Relaxed surfaces of AlTcB4V2CrNi (Pmm2)

Miller indices refer to the conventional cell with roughly a = 3.0 Å, b = 3.0 Å, c = 10.8 Å. A slab's termination, or an adsorbate's site, needn't be the most stable one. Unless it was free, the lattice is the bulk crystal's, which may come from another functional.

A (001) slab (1 Al, 4 B, 1 Cr, 1 Ni, 1 Tc and 2 V atoms), relaxed in r2SCAN with the first 4 atoms held:
10
Lattice="2.9534 0 0 0 3.0078 0 0 0 23.6586" pbc="T T F"
V 0 0 10.095
B 1.477 1.504 10.735
B 0 1.504 11.721
Cr 1.477 0 12.376
Al 0 0 7.361
Ni 1.477 1.504 8.504
V 0 1.504 13.979
B 1.477 0 14.653
B 0 0 15.711
Tc 1.477 1.504 16.259

A (111) slab (5 Al, 20 B, 5 Cr, 5 Ni, 5 Tc and 10 V atoms, net moment 3.6 μB), relaxed in r2SCAN with the first 16 atoms held:
50
Lattice="4.2154 0 0 2.0692 11.0321 0 0 0 23.9631" pbc="T T F"
B 3.181 7.041 10.188
V 2.146 2.384 10.355
B 4.254 3.012 10.477
B 2.146 7.84 11.417
Tc 4.254 8.552 11.556
B 3.219 3.779 11.7
Cr 1.112 4.422 11.825
Al 2.146 10.25 11.886
Ni 2.185 0.471 12.13
V 3.219 6.005 12.133
B 5.327 6.638 12.257
V 4.292 1.982 12.424
B 2.185 2.609 12.546
B 4.292 7.438 13.486
Tc 2.185 8.149 13.624
B 1.15 3.377 13.769
B 2.119 8.741 7.342
Al 0.006 0.014 7.642
B 3.14 4.677 7.644
Tc 4.175 9.438 7.566
B 5.253 7.491 7.808
Cr 1.004 5.24 7.934
V 3.142 6.848 8.005
Ni 2.111 1.287 8.151
B 2.111 3.443 8.239
V 4.201 2.823 8.304
B 4.226 8.254 9.319
Tc 2.105 8.95 9.551
B 1.09 4.164 9.665
Cr 3.167 4.816 9.81
Al 4.208 10.611 9.836
Ni 4.232 0.881 10.011
V 5.29 6.404 10.018
Cr 3.27 4.031 13.908
Al 4.301 9.808 13.929
Ni 0.136 0.058 14.203
V 1.162 5.601 14.182
B 3.235 6.277 14.339
V 2.245 1.593 14.473
B 4.33 2.221 14.63
Tc 4.332 7.687 15.652
B 2.229 7.067 15.834
Cr 1.209 3.631 15.856
B 3.316 2.986 15.989
Al 2.224 9.375 16.082
Ni 4.333 10.738 16.116
V 3.312 5.21 16.191
B 1.177 5.823 16.39
V 4.388 1.182 16.504
B 2.239 1.82 16.65
